Relaxed structures: amorphous SiO2/HfO2 with an oxide layer of 50% Ga and 50% Ra

Each slab has the added oxide between SiO2 below and HfO2 above. Learned potentials melted, quenched and relaxed it. DFT then relaxed only its middle, for up to 12 steps.

A slab (Ga4Hf24O106Ra4Si24), relaxed in r2SCAN:
162
Lattice="10.5 0 0 0 10.5 0 0 0 29" pbc="T T F"
O 7.792 6.409 5.097
O 9.318 0.576 5.21
O 6.5 4.325 5.249
O 5.131 6.697 5.205
O 0.735 9.336 5.234
O 4.4 3.028 5.287
O 9.634 3.344 5.38
O 7.236 1.981 5.535
O 1.735 3.892 5.472
O 2.828 7.731 5.494
O 10.344 5.91 5.588
Si 6.416 5.857 5.671
O 9.013 8.357 5.85
Si 8.843 1.992 5.87
Si 5.953 2.95 5.851
Si 9.833 9.723 5.946
Si 0.259 4.372 5.991
Si 9.035 6.769 6.052
Si 2.049 9.017 6.091
Si 3.193 3.701 6.2
O 2.794 10.474 6.199
Si 3.943 6.858 6.307
O 3.531 5.275 6.681
O 3.059 2.506 7.322
O 6.294 5.914 7.3
O 9.304 1.963 7.439
O 5.747 2.725 7.44
O 4.352 7.884 7.543
O 9.842 10.011 7.546
Si 2.815 0.906 7.552
O 0.318 4.396 7.618
O 8.743 6.346 7.625
O 1.593 8.544 7.574
O 1.346 0.961 8.242
Si 10.226 0.905 8.273
O 3.918 0.04 8.437
Si 7.461 5.685 8.402
O 7.516 4.09 8.719
Si 4.087 8.92 8.81
Si 6.328 2.972 8.953
Si 0.963 4.885 9.046
O 1.193 6.474 9.017
Si 1.395 8.056 9.104
O 2.351 4.132 9.409
O 7.134 6.787 9.547
O 5.081 3.613 9.719
O 2.837 8.453 9.737
O 7.693 9.528 9.731
O 9.598 0.876 9.758
O 7.044 1.678 9.779
O 5.326 8.755 9.801
O 0.223 8.776 9.929
O 10.333 4.631 10.213
Si 6.783 8.233 10.17
Si 8.067 0.496 10.292
Si 3.632 3.926 10.46
Ga 0.156 10.123 11.109
O 3.398 2.471 11.188
O 1.204 1.029 11.346
O 3.724 5.139 11.461
Si 9.846 5.136 11.663
O 8.406 5.877 11.684
O 8.65 0.169 11.831
O 6.896 8.036 11.783
Si 2.383 1.756 12.186
O 0.391 6.276 12.249
O 9.685 3.901 12.679
Si 7.74 6.974 12.669
O 0.664 9.005 12.666
O 3.096 0.601 13.112
O 1.725 2.878 13.216
Si 0.157 7.525 13.292
O 9.014 7.878 13.281
Ra 2.989 5.386 13.799
Ga 1.689 10.169 13.784
O 0.199 0.747 13.94
O 6.903 6.333 13.854
Hf 8.849 10.24 13.933
Hf 10.39 2.733 14.057
O 8.488 1.665 14.541
O 0.907 7.234 14.636
O 7.211 9.701 14.913
O 5.084 4.42 15.304
O 2.184 9.544 15.357
O 9.736 9.357 15.554
O 0.435 3.748 15.687
Hf 6.313 5.966 15.725
O 4.918 7.194 15.919
Ra 4.628 9.977 15.863
Ga 7.718 1.815 16.247
O 8.072 6.885 16.514
O 5.922 1.887 16.707
Hf 0.9 8.892 16.717
Hf 7.95 9.126 16.718
O 8.605 3.295 16.786
Ga 5.064 3.472 16.852
Si 10.178 3.511 17.107
O 8.149 0.459 17.396
O 0.757 7.04 17.492
O 6.187 4.806 17.709
O 3.538 3.561 17.864
O 2.991 8.875 17.888
Ra 3.292 6.295 17.979
Hf 9.348 6.589 17.983
O 6.383 8.89 17.973
O 0.752 10.321 18.036
O 0.417 2.5 18.101
O 9.357 8.604 18.168
O 10.012 4.714 18.256
O 3.495 1.133 19.34
O 7.9 6.572 19.437
Hf 9.982 10.029 19.539
Ra 6.586 1.222 19.632
Hf 3.018 9.763 19.586
Hf 3.14 2.995 19.717
Hf 6.514 5.038 19.659
O 9.306 1.335 19.829
Hf 10.017 3.143 19.849
O 5.298 6.569 19.807
Hf 6.532 8.152 19.813
O 1.393 3.813 20.34
O 4.89 3.823 20.283
O 8.187 3.937 20.297
O 4.872 9.357 20.324
O 1.229 9.447 20.411
O 8.13 9.379 20.356
O 3.052 2.66 22.015
O 6.553 2.661 22.016
O 10.055 2.659 22.015
O 3.056 7.912 22.006
O 6.557 7.912 22.008
O 10.055 7.911 22.006
O 3.052 5.186 22.202
O 6.554 5.188 22.204
O 10.055 5.186 22.204
O 3.06 10.439 22.203
O 6.558 10.441 22.201
O 10.055 10.438 22.204
Hf 1.303 4.069 22.497
Hf 4.803 4.072 22.494
Hf 8.303 4.072 22.495
Hf 1.307 9.323 22.487
Hf 4.808 9.323 22.488
Hf 8.305 9.323 22.49
Hf 3.058 1.407 23.597
Hf 6.557 1.407 23.598
Hf 10.056 1.406 23.598
Hf 3.054 6.659 23.59
Hf 6.555 6.66 23.592
Hf 10.056 6.659 23.592
O 1.308 0.257 24.017
O 4.81 0.26 24.019
O 8.303 0.258 24.022
O 1.303 2.7 23.973
O 4.8 2.704 23.97
O 8.307 2.702 23.97
O 1.306 5.51 24.021
O 4.803 5.514 24.016
O 8.304 5.512 24.019
O 1.304 7.952 23.959
O 4.805 7.955 23.962
O 8.308 7.953 23.964

A slab (Ga4Hf24O106Ra4Si24), relaxed in r2SCAN:
162
Lattice="10.5 0 0 0 10.5 0 0 0 29" pbc="T T F"
O 3.676 7.601 5.068
O 3.082 10.198 5.202
O 5.307 5.463 5.283
O 2.122 2.226 5.364
O 2.661 4.949 5.358
O 0.123 4.007 5.56
O 5.762 9.239 5.575
Si 3.829 6.07 5.665
Si 4.127 9.036 5.747
O 0.396 0.261 5.793
O 7.866 4.524 5.817
O 7.292 7.121 5.808
Si 1.979 0.696 5.94
O 8.884 2.026 5.918
Si 1.704 3.715 5.921
O 8.358 9.813 5.872
Si 9.169 3.607 6.242
Si 6.698 5.622 6.164
Si 7.172 8.71 6.241
Si 9.377 0.523 6.37
O 3.804 6.419 7.248
O 4.008 9.13 7.364
O 2.336 0.606 7.535
O 1.901 3.538 7.524
O 6.119 5.39 7.716
O 9.402 3.874 7.827
O 7.287 8.563 7.875
O 9.405 0.626 7.997
O 8.967 6.445 8.111
Si 4.685 5.792 8.439
Si 3.455 10.267 8.359
Si 9.754 5.168 8.732
O 0.86 5.498 8.784
Si 8.414 7.812 8.785
O 4.608 0.813 8.882
Si 2.07 4.338 8.944
O 3.675 4.671 9.029
O 9.718 8.725 9.055
Si 9.674 10.321 9.333
O 4.847 6.918 9.604
O 2.811 9.74 9.773
O 0.514 0.34 9.982
O 6.653 1.899 10.2
O 9.294 4.878 10.245
O 7.686 7.397 10.166
O 8.439 0.094 10.3
Si 5.175 1.267 10.32
O 1.887 3.475 10.334
O 2.534 6.713 10.949
Si 1.742 10.329 10.875
O 4.279 2.445 10.956
Si 7.911 1.391 11.066
Si 4.122 6.888 11.071
O 9.078 2.49 11.197
O 5.297 10.45 11.255
Si 2.772 2.697 11.492
Si 8.801 4.047 11.535
O 7.164 4.184 11.562
O 2.144 1.19 11.689
Si 8.214 7.41 11.674
O 4.808 5.578 11.775
O 9.761 6.923 11.845
Ga 1.177 7.392 11.932
O 1.33 9.21 11.955
O 4.49 8.122 12.079
O 8.341 8.907 12.174
Si 6.214 5.14 12.422
O 7.553 0.941 12.596
O 7.168 6.516 12.602
Si 4.888 9.624 12.592
O 2.852 3.395 12.958
O 9.398 4.459 12.974
Si 7.8 9.956 13.225
O 6.27 9.405 13.541
O 3.889 10.387 13.527
Ga 9.848 6.106 13.63
O 1.129 6.534 13.552
O 5.768 4.453 13.829
Ga 4.017 3.901 14.3
O 8.765 10.103 14.477
Ra 1.846 0.693 14.872
O 8.94 7.019 14.912
Ra 6.114 6.97 15.436
Ra 5.981 0.919 15.482
O 3.82 2.525 15.606
O 3.801 5.071 15.739
Ra 2.253 7.225 15.736
Ga 9.086 8.704 15.744
O 3.937 9.382 16.15
O 0.335 9.108 16.253
O 7.344 9.052 16.41
Hf 3.625 3.67 17.291
O 1.804 2.732 17.55
O 5.712 3.026 17.717
O 6.212 5.637 17.775
O 9.107 2.817 17.889
O 2.025 5.237 17.904
O 2.043 0.103 17.963
O 5.707 0.262 18.018
O 9.205 5.305 17.985
O 9.123 8.074 17.974
O 9.129 0.05 18.115
Hf 3.904 9.546 18.05
Hf 0.316 3.984 18.321
Hf 7.452 4.069 18.302
Hf 0.335 9.329 18.318
O 2.558 8.039 18.357
Hf 7.369 9.284 18.424
O 5.395 8.219 18.469
O 3.756 2.699 19.26
Hf 2.097 1.476 19.447
Hf 9.09 1.469 19.516
Hf 5.552 1.637 19.464
Hf 2.095 6.497 19.511
Hf 5.804 6.57 19.491
Hf 9.18 6.71 19.477
O 7.333 2.646 19.733
O 0.421 7.794 19.678
O 0.387 2.63 19.768
O 7.466 7.804 19.823
O 3.868 0.207 19.943
O 3.958 5.733 19.928
O 0.394 0.121 19.983
O 7.385 0.152 20.004
O 0.396 5.287 19.967
O 7.444 5.271 19.99
O 2.154 1.305 21.637
O 5.654 1.308 21.631
O 9.145 1.307 21.634
O 2.156 6.557 21.642
O 5.658 6.56 21.643
O 9.147 6.558 21.645
O 2.159 4.028 21.83
O 5.655 4.031 21.835
O 9.153 4.031 21.833
O 2.157 9.278 21.833
O 5.66 9.277 21.836
O 9.156 9.277 21.833
Hf 0.407 5.145 22.122
Hf 3.907 5.144 22.124
Hf 7.405 5.148 22.127
Hf 0.406 10.393 22.118
Hf 3.909 10.392 22.117
Hf 7.406 10.394 22.117
Hf 2.156 2.555 23.22
Hf 5.655 2.554 23.22
Hf 9.153 2.557 23.219
Hf 2.158 7.808 23.225
Hf 5.659 7.807 23.23
Hf 9.156 7.808 23.229
O 0.399 1.26 23.59
O 3.908 1.258 23.59
O 7.401 1.261 23.591
O 0.407 3.701 23.642
O 3.904 3.7 23.649
O 7.404 3.703 23.649
O 0.408 6.511 23.597
O 3.907 6.51 23.599
O 7.404 6.511 23.607
O 0.407 8.953 23.648
O 3.907 8.952 23.647
O 7.409 8.956 23.652

A slab (Ga4Hf24O106Ra4Si24), relaxed in r2SCAN:
162
Lattice="10.5 0 0 0 10.5 0 0 0 29" pbc="T T F"
O 2.317 4.683 5.067
O 10.159 4.002 5.23
O 4.77 3.497 5.261
O 4.715 6.122 5.338
O 7.372 3.883 5.62
Si 3.841 4.795 5.66
O 1.594 2.268 5.841
Si 1.159 3.825 5.856
O 6.919 7.622 5.872
O 6.469 1.469 6.093
Si 6.066 3.047 6.144
O 2.811 0.039 6.214
Si 8.874 3.632 6.181
O 8.157 9.908 6.214
Si 5.41 7.195 6.348
O 4.389 8.449 6.416
O 8.982 2.022 6.475
O 9.612 7.793 6.628
Si 7.846 0.887 6.77
Si 8.081 8.376 6.755
Si 2.26 1.358 6.99
Si 3.17 9.232 7.107
O 3.602 4.779 7.259
O 1.856 8.238 7.273
O 1.033 4.197 7.443
O 8.996 4.578 7.504
O 5.712 3.369 7.716
Si 0.318 7.854 7.749
O 3.384 2.216 7.802
O 5.585 6.609 7.863
O 1.217 0.791 8.093
Si 4.162 3.597 8.201
O 7.567 8.204 8.315
O 7.768 0.681 8.356
Si 10.361 4.846 8.357
O 0.245 6.421 8.523
O 3.718 9.927 8.483
O 10.392 9.069 8.725
Si 6.62 7.05 9.046
Si 0.39 0.098 9.286
O 4.127 4.074 9.688
O 7.532 5.864 9.7
O 10.007 1.412 9.787
O 10.344 4.171 9.794
O 5.888 10.136 9.78
Si 7.398 0.182 9.869
Si 4.294 10.129 9.976
O 1.771 2.529 10.336
O 5.752 7.486 10.329
Si 0.157 2.74 10.543
O 8.501 9.599 10.496
O 1.183 10.118 10.628
O 3.908 1.05 10.656
O 3.732 8.885 10.873
Si 4.268 4.625 11.183
Si 7.363 5.123 11.189
O 3.589 6.126 11.219
O 7.498 1.065 11.266
O 8.142 3.748 11.332
Si 2.868 2.044 11.412
Si 4.489 7.523 11.351
Ra 10.191 7.472 11.396
O 5.796 4.895 11.577
O 3.636 3.364 12.021
Si 8.434 10.405 12.024
O 10.452 2.93 12.106
Si 1.018 10.476 12.247
O 8.18 5.988 12.315
O 9.962 0.381 12.407
O 2.143 1.129 12.575
O 4.892 7.664 12.881
Hf 9.312 4.313 12.98
O 1.24 9.102 13.034
O 7.887 9.449 13.12
O 0.386 5.554 13.161
Ga 1.743 5.332 14.409
O 2.772 6.901 14.37
Si 4.28 7.727 14.406
O 2.637 3.683 14.587
O 8.552 3.746 14.687
Ga 1.835 8.622 14.733
O 3.597 9.213 14.67
Ra 4.568 1.238 15.064
O 5.347 7.261 15.44
O 7.269 1.179 15.606
Ra 8.253 8.87 15.661
O 0.238 1.766 15.89
Ga 1.426 3.175 15.86
O 0.753 4.929 15.947
O 0.566 8.541 15.923
Hf 8.707 2.382 16.089
Ra 5.932 5.115 16.86
O 4.673 2.718 17.416
O 7.466 2.922 17.638
O 2 3.112 17.651
O 9.939 3.308 17.747
O 9.874 6.785 17.718
O 7.135 7.295 17.736
O 4.839 10.261 17.709
O 9.952 10.294 17.736
O 1.975 6.784 17.824
O 2 10.282 17.797
O 7.293 10.195 17.932
Hf 0.684 8.512 18.023
Hf 0.591 5.167 18.062
Hf 0.664 1.422 18.157
Hf 6.019 1.401 18.216
Ga 6.078 8.722 18.36
O 4.331 5.043 18.937
Hf 3.438 3.195 19.152
O 4.465 8.258 19.161
Hf 8.451 6.793 19.289
Hf 3.378 10.197 19.252
Hf 8.575 3.376 19.375
Hf 3.24 6.656 19.374
Hf 8.675 10.252 19.399
O 9.739 8.501 19.514
O 4.533 1.479 19.623
O 9.759 1.544 19.584
O 9.733 5.08 19.555
O 2.007 1.514 19.72
O 1.912 4.937 19.723
O 7.257 5.008 19.698
O 7.239 1.551 19.829
O 1.982 8.551 19.753
O 7.215 8.564 19.894
O 3.13 3.263 21.444
O 8.381 3.26 21.447
O 3.126 6.771 21.441
O 8.378 6.76 21.446
O 3.132 10.262 21.439
O 8.384 10.255 21.447
O 0.605 3.264 21.635
O 5.858 3.262 21.641
O 0.602 6.764 21.635
O 5.853 6.762 21.638
O 0.607 10.263 21.634
O 5.858 10.261 21.64
Hf 1.723 1.513 21.924
Hf 6.973 1.511 21.933
Hf 1.719 5.015 21.926
Hf 6.97 5.014 21.931
Hf 1.722 8.513 21.923
Hf 6.971 8.511 21.931
Hf 4.386 3.261 23.028
Hf 9.638 3.26 23.028
Hf 4.383 6.763 23.026
Hf 9.636 6.762 23.027
Hf 4.386 10.26 23.025
Hf 9.64 10.259 23.027
O 0.287 1.51 23.448
O 3.094 1.514 23.396
O 8.347 1.513 23.402
O 3.09 5.017 23.397
O 8.344 5.014 23.401
O 3.093 8.518 23.397
O 8.344 8.511 23.404
O 5.534 1.511 23.453
O 0.284 5.012 23.45
O 5.531 5.012 23.454
O 0.286 8.512 23.45
O 5.534 8.51 23.453

A slab (Ga4Hf24O106Ra4Si24), relaxed in r2SCAN:
162
Lattice="10.5 0 0 0 10.5 0 0 0 30" pbc="T T F"
O 1.498 8.148 5.497
O 4.139 8.991 5.627
O 9.318 9.075 5.599
O 3.448 6.298 5.917
O 6.758 9.815 5.866
Si 2.994 7.885 6.1
Si 0.307 8.926 6.288
O 0.81 10.486 6.391
Si 8.231 9.89 6.525
Si 5.265 9.789 6.553
O 5.073 0.924 6.727
O 8.931 0.849 6.917
O 4.364 3.748 6.957
O 0.397 2.699 7.169
Si 3.603 5.219 7.178
Si 0.012 1.104 7.28
Si 4.455 2.186 7.564
O 2.082 4.79 7.608
O 2.825 8.132 7.708
O 10.45 8.149 7.706
O 2.952 1.601 7.763
O 5.263 8.869 7.93
O 8.076 9.159 7.958
Si 1.056 3.74 8.278
O 4.382 6.175 8.285
O 8.307 6.559 8.377
Si 9.045 8.014 8.536
Si 4.171 7.804 8.566
O 0.596 0.721 8.778
O 5.297 2.321 8.963
Si 2.056 1.378 9.096
O 6.665 4.502 9.078
O 10.365 4.466 9.084
O 1.78 2.942 9.471
Si 7.495 5.819 9.549
Si 6.029 3.3 10.029
O 9.479 7.864 10.066
O 3.82 8.237 10.064
O 6.585 6.972 10.283
O 2.811 0.943 10.485
Si 9.801 4.346 10.574
O 8.511 5.321 10.715
O 6.919 2.264 10.929
O 9.33 2.869 10.97
O 5.147 4.124 11.116
O 10.081 9.65 11.544
O 0.423 4.821 11.593
Si 3.904 7.942 11.646
Si 9.57 8.14 11.631
O 3.89 6.329 11.778
Si 6.646 7.411 11.862
O 0.793 1.486 11.985
Si 2.406 1.578 11.963
Si 8.164 2.372 11.986
O 5.401 8.427 12.143
Si 4.969 5.223 12.287
O 8.067 8.046 12.285
O 2.767 3.077 12.413
Si 10.299 0.371 12.535
O 0.084 7.227 12.503
O 2.695 8.63 12.466
O 8.812 1.022 12.712
O 6.332 6.042 12.697
Si 0.404 5.674 12.951
O 3.003 0.601 13.122
O 7.733 3.341 13.186
O 1.872 5.376 13.559
Si 2.297 9.713 13.636
Si 2.849 4.067 13.724
O 4.403 4.598 13.656
O 0.649 10.112 13.758
O 9.784 5.28 14.031
Ga 8.795 3.801 14.576
O 2.628 3.386 15.145
O 2.814 9.32 15.066
O 9.8 2.377 15.259
O 2.786 6.385 16.226
O 8.417 4.371 16.345
Ra 9.61 10.382 16.26
Ra 5.866 6.426 16.611
Ra 10.114 6.589 16.637
Ga 2.758 8.178 16.647
Ra 3.888 1.09 16.691
Ga 2.743 4.603 16.663
Ga 9.882 3.263 16.858
O 8.076 8.441 17.135
O 4.366 3.955 17.219
O 0.989 4.114 17.227
O 1.101 8.814 17.187
O 4.382 8.806 17.209
O 9.605 2.48 18.505
O 2.744 2.474 18.928
O 6.258 2.471 18.927
O 9.729 10.205 18.927
O 6.318 4.997 18.986
O 6.165 7.638 18.973
O 2.739 7.718 19.02
O 9.829 7.679 19.038
O 6.232 10.196 18.984
O 2.786 10.283 19.003
O 9.688 4.947 19.073
O 2.705 4.992 19.054
Hf 7.941 8.791 19.107
Hf 1.053 3.728 19.332
Hf 4.528 3.679 19.265
Hf 7.936 3.686 19.349
Hf 1.018 8.878 19.31
Hf 4.506 8.885 19.301
Hf 9.701 0.936 20.52
Hf 6.253 1.024 20.498
Hf 2.739 1.08 20.521
O 0.865 2.16 20.6
Hf 2.756 6.344 20.567
Hf 6.227 6.312 20.567
Hf 9.749 6.329 20.579
O 4.499 2.161 20.702
O 8.073 2.188 20.677
O 7.98 7.398 20.69
O 1.014 7.431 20.828
O 4.492 7.441 20.815
O 8.004 10.147 20.948
O 0.992 4.897 20.997
O 4.514 4.901 20.953
O 7.951 4.865 21.01
O 0.968 10.159 20.965
O 4.5 10.17 20.981
O 2.728 0.783 22.657
O 6.247 0.785 22.662
O 9.743 0.79 22.663
O 2.744 6.035 22.661
O 6.226 6.038 22.662
O 9.744 6.039 22.657
O 2.737 3.506 22.844
O 6.232 3.512 22.85
O 9.743 8.762 22.85
O 9.738 3.516 22.86
O 2.741 8.758 22.852
O 6.244 8.762 22.86
Hf 0.991 4.629 23.141
Hf 4.483 4.632 23.145
Hf 7.985 4.627 23.143
Hf 0.991 9.88 23.143
Hf 4.49 9.873 23.141
Hf 7.994 9.881 23.149
Hf 2.735 2.042 24.238
Hf 6.235 2.046 24.241
Hf 9.739 2.043 24.246
Hf 2.74 7.292 24.245
Hf 6.239 7.291 24.247
Hf 9.743 7.296 24.24
O 0.987 0.751 24.618
O 4.485 0.751 24.605
O 7.992 0.753 24.62
O 0.992 6.002 24.612
O 4.485 6 24.623
O 7.988 6.002 24.609
O 0.992 3.194 24.669
O 4.482 3.192 24.669
O 7.981 3.193 24.668
O 0.99 8.444 24.671
O 4.489 8.442 24.672
O 7.995 8.442 24.672

A slab (Ga4Hf24O106Ra4Si24), relaxed in r2SCAN:
162
Lattice="10.5 0 0 0 10.5 0 0 0 30" pbc="T T F"
O 9.98 6.447 5.457
O 8.835 9.25 5.478
O 1.002 4.284 5.803
O 8.344 1.584 5.884
Si 9.176 7.733 6.095
O 3.7 4.014 6.22
O 8.813 4.104 6.198
O 4.013 0.08 6.258
O 2.123 1.965 6.324
Si 10.143 5.045 6.297
O 7.734 7.048 6.287
O 5.351 8.254 6.251
Si 8.335 0.041 6.407
O 6.27 3.27 6.469
Si 2.203 3.553 6.629
Si 7.845 2.907 6.72
O 1.362 9.98 6.682
O 6.756 10.362 6.746
O 5.545 5.747 6.839
Si 2.582 0.539 6.911
Si 5.262 9.753 6.875
Si 5.084 4.227 7.037
Si 6.294 7.138 6.968
O 10.095 8.07 7.392
O 9.394 0.018 7.662
Si 0.196 9.522 7.747
O 10.331 5.324 7.9
O 1.98 3.914 8.217
O 7.871 2.614 8.335
O 2.798 0.661 8.51
O 6.611 7.559 8.516
O 4.989 9.603 8.462
O 4.756 4.007 8.606
Si 0.583 4.335 8.946
O 10.26 2.956 9.119
O 0.914 9.46 9.196
Si 5.749 8.564 9.481
Si 8.791 2.603 9.659
Si 2.074 10.456 9.752
Si 4.443 3.864 10.175
O 0.681 5.175 10.3
O 4.683 7.671 10.304
O 8.953 1.232 10.525
O 1.495 1.215 10.555
O 6.585 9.376 10.617
O 4.369 2.288 10.669
O 8.194 3.706 10.693
O 3.104 4.604 10.683
O 3.022 9.631 10.752
O 2.244 7.152 10.979
O 5.573 4.587 11.076
Si 1.949 5.593 11.2
Si 3.476 8.155 11.276
Si 9.125 1.005 12.136
Si 1.422 1.534 12.116
Si 4.421 1.745 12.211
Si 6.615 9.837 12.181
O 0.981 3.049 12.294
Si 8.342 3.848 12.306
O 5.494 0.532 12.396
O 8.114 10.34 12.547
O 0.154 0.608 12.633
Si 5.523 4.537 12.706
O 9.559 4.824 12.65
O 2.919 1.289 12.757
O 1.593 5.429 12.783
O 3.802 8.24 12.831
O 8.664 2.359 12.887
O 4.816 3.066 13.107
O 7.081 4.431 13.106
Si 0.467 4.297 13.232
O 6.515 8.615 13.249
O 4.713 5.707 13.421
Ga 5.086 7.527 14.054
O 9.524 7.428 14.199
Ra 1.287 8.44 14.381
Ga 7.902 7.939 14.542
O 0.469 3.948 14.754
O 6.599 6.721 15.053
Ra 3.044 4.281 15.254
O 4.71 8.475 15.622
O 1.686 6.455 16.045
O 7.847 8.617 16.326
O 0.205 10.058 16.338
Ra 9.32 5.371 16.366
O 4.777 3.141 16.821
Hf 5.972 7.412 16.944
Ra 4.927 0.459 17.08
Ga 9.001 9.846 17.059
O 4.249 6.288 17.234
O 7.957 0.833 17.361
O 6.701 5.712 17.776
Hf 2.249 6.674 17.884
Ga 1.182 10.168 17.892
O 2.28 1.14 18.15
Hf 5.038 4.551 18.1
O 2.376 8.759 18.282
O 0.194 6.676 18.352
O 9.314 3.562 18.526
O 6.108 8.737 18.493
O 2.819 4.57 18.553
O 9.986 9.469 18.751
Hf 8.092 1.957 18.965
O 6.501 3.259 19.053
O 9.912 1.551 19.889
O 2.862 6.811 19.93
O 4.181 10.48 19.959
Hf 2.792 1.481 20.071
O 7.708 0.284 20.206
O 4.991 5.226 20.18
Hf 10.039 6.898 20.151
Hf 10.055 3.691 20.363
O 8.578 5.493 20.397
Hf 2.909 8.81 20.361
Hf 6.45 9.204 20.365
Hf 2.909 4.847 20.524
O 1.477 0.015 20.57
Hf 6.83 4.555 20.557
O 0.774 5.346 20.591
Hf 9.876 10.211 20.594
O 4.117 2.859 20.795
O 1.41 2.912 20.902
O 8.287 8.254 20.851
O 8.138 2.985 21.009
O 0.888 8.166 20.984
O 4.771 8.2 21.037
O 2.894 4.138 22.584
O 6.398 4.143 22.587
O 9.895 4.14 22.581
O 2.909 9.392 22.592
O 6.404 9.394 22.597
O 9.9 9.389 22.594
O 2.9 1.616 22.782
O 6.4 1.619 22.788
O 9.9 1.615 22.776
O 2.9 6.869 22.779
O 6.4 6.87 22.786
O 9.9 6.868 22.78
Hf 1.149 2.733 23.066
Hf 4.649 2.734 23.073
Hf 8.151 2.734 23.069
Hf 1.151 7.984 23.074
Hf 4.652 7.986 23.078
Hf 8.152 7.988 23.079
Hf 2.901 0.15 24.173
Hf 6.402 0.152 24.178
Hf 9.902 0.152 24.172
Hf 2.896 5.398 24.166
Hf 6.398 5.399 24.171
Hf 9.898 5.398 24.164
O 1.147 4.109 24.535
O 4.647 4.109 24.54
O 8.149 4.11 24.538
O 1.153 9.36 24.543
O 4.652 9.362 24.548
O 1.148 1.302 24.597
O 4.648 1.302 24.602
O 8.155 1.303 24.599
O 1.149 6.548 24.595
O 4.646 6.548 24.602
O 8.151 6.549 24.599
O 8.152 9.361 24.551

A slab (Ga4Hf24O106Ra4Si24), relaxed in r2SCAN:
162
Lattice="10.5 0 0 0 10.5 0 0 0 29" pbc="T T F"
O 6.786 10.088 5.119
O 1.712 0.873 5.247
O 9.535 0.22 5.324
O 4.285 0.281 5.312
O 4.627 8.132 5.378
O 4.343 5.45 5.626
O 7.779 2.079 5.678
O 3.583 2.873 5.671
O 2.183 6.984 5.694
Si 5.308 9.598 5.73
Si 8.001 0.454 5.857
Si 3.167 1.306 5.88
O 9.868 6.897 6.003
Si 0.483 0.132 6.059
Si 3.774 6.914 6.09
O 8.024 4.979 6.27
O 0.832 9.074 6.332
Si 4.42 4.039 6.454
Si 0.841 7.464 6.481
Si 7.532 3.424 6.602
O 5.934 3.531 6.66
Si 8.569 6.41 6.893
O 7.524 7.674 7.135
O 5.565 9.463 7.327
O 7.997 10.326 7.386
O 0.487 0.898 7.506
O 3.092 1.121 7.485
O 3.866 6.94 7.734
Si 7.041 9.083 7.888
O 8.294 2.97 7.954
O 3.903 4.361 7.968
O 1.005 6.893 8.005
O 9.058 6.115 8.403
Si 1.804 0.98 8.45
O 10.48 4.287 8.816
Si 3.947 5.738 8.841
Si 0.072 5.925 8.973
Si 8.981 3.706 9.247
O 2.261 10.052 9.156
O 5.474 5.714 9.471
O 7.018 9.382 9.454
O 1.061 1.664 9.753
O 7.83 4.576 10.028
O 4.434 8.648 10.01
O 3.024 5.575 10.131
O 8.98 0.317 10.319
O 6.473 1.478 10.446
Si 3.281 9.716 10.383
Si 7.379 0.091 10.525
O 9.346 2.751 10.503
Si 6.734 5.664 10.486
Si 10.212 1.383 10.641
O 0.205 6.197 10.551
O 4.145 3.16 10.685
O 7.233 7.153 10.704
O 4.007 0.616 10.806
Ga 5.894 8.336 11.029
Si 4.982 1.814 11.222
Si 3.2 4.353 11.248
O 1.641 4.134 11.584
O 2.464 9.202 11.667
O 6.814 9.789 11.831
Si 0.756 5.505 11.947
O 6.311 5.192 12.034
O 0.049 1.112 12.165
O 4.765 7.372 12.413
O 3.871 4.881 12.647
O 1.674 6.545 12.732
O 5.312 2.006 12.766
Ga 2.856 7.876 12.778
O 10.104 4.962 12.941
Ra 7.877 3.028 12.973
Si 5.135 5.862 12.972
Si 0.34 1.108 13.777
O 1.04 2.55 14.084
O 1.248 10.302 14.065
Ra 5.825 10.228 14.391
O 9.362 1.083 14.494
Ga 0.214 4.205 14.538
O 5.406 5.929 14.541
O 3.142 8.31 14.575
Ra 3.617 2.89 15.098
Si 2.262 9.672 15.194
O 9.097 3.742 15.279
O 3.392 0.241 15.516
O 1.268 4.844 15.831
O 6.51 1.821 15.881
Ga 9.478 2.11 16.085
Hf 4.354 6.948 16.147
O 5.779 8.444 16.211
O 1.34 8.935 16.3
O 3.857 5.086 16.602
O 0.581 1.505 16.679
Ra 7.078 4.819 16.976
Hf 6.749 1.378 17.741
O 8.554 2.519 17.681
Hf 1.916 5.031 17.668
O 2.948 7.069 17.729
O 8.116 7.157 17.838
O 7.984 10.151 17.837
O 2.913 3.133 17.897
O 5.466 6.729 17.859
Hf 6.572 8.517 18.092
Hf 1.475 8.398 18.187
O 5.379 10.466 18.223
Hf 1.54 1.7 18.337
O 2.364 10.292 18.294
O 0.492 6.481 18.37
O 5.711 2.832 18.52
O 0.527 3.653 18.612
O 10.372 8.782 19.297
Hf 9.267 6.9 19.372
Hf 9.345 3.099 19.49
Hf 4.175 3.467 19.545
Hf 4.242 6.672 19.525
Hf 3.924 10.111 19.543
Hf 9.068 10.283 19.541
O 0 1.281 19.59
O 8.541 4.971 19.738
O 5.24 8.461 19.689
O 2.76 5.092 19.775
O 5.314 5.066 19.899
O 7.907 1.498 19.983
O 3.111 1.557 20
O 2.705 8.413 19.974
O 7.939 8.542 20.011
O 3.941 3.259 21.634
O 9.192 3.255 21.63
O 3.942 6.758 21.633
O 9.191 6.754 21.631
O 3.941 10.256 21.633
O 9.191 10.254 21.631
O 1.413 3.255 21.829
O 6.664 3.255 21.828
O 1.413 6.757 21.828
O 6.662 6.755 21.826
O 1.413 10.257 21.829
O 6.662 10.255 21.826
Hf 2.525 1.506 22.117
Hf 7.775 1.505 22.113
Hf 2.526 5.008 22.117
Hf 7.777 5.005 22.113
Hf 2.527 8.507 22.116
Hf 7.775 8.506 22.114
Hf 5.19 3.255 23.218
Hf 10.438 3.255 23.217
Hf 5.189 6.754 23.217
Hf 10.438 6.754 23.216
Hf 5.19 10.254 23.218
Hf 10.44 10.254 23.218
O 1.084 1.504 23.641
O 3.892 1.508 23.591
O 6.334 1.505 23.64
O 9.141 1.508 23.588
O 1.083 5.005 23.639
O 3.892 5.012 23.593
O 6.334 5.004 23.639
O 9.142 5.007 23.59
O 1.084 8.505 23.641
O 3.893 8.508 23.592
O 6.335 8.504 23.637
O 9.142 8.506 23.589
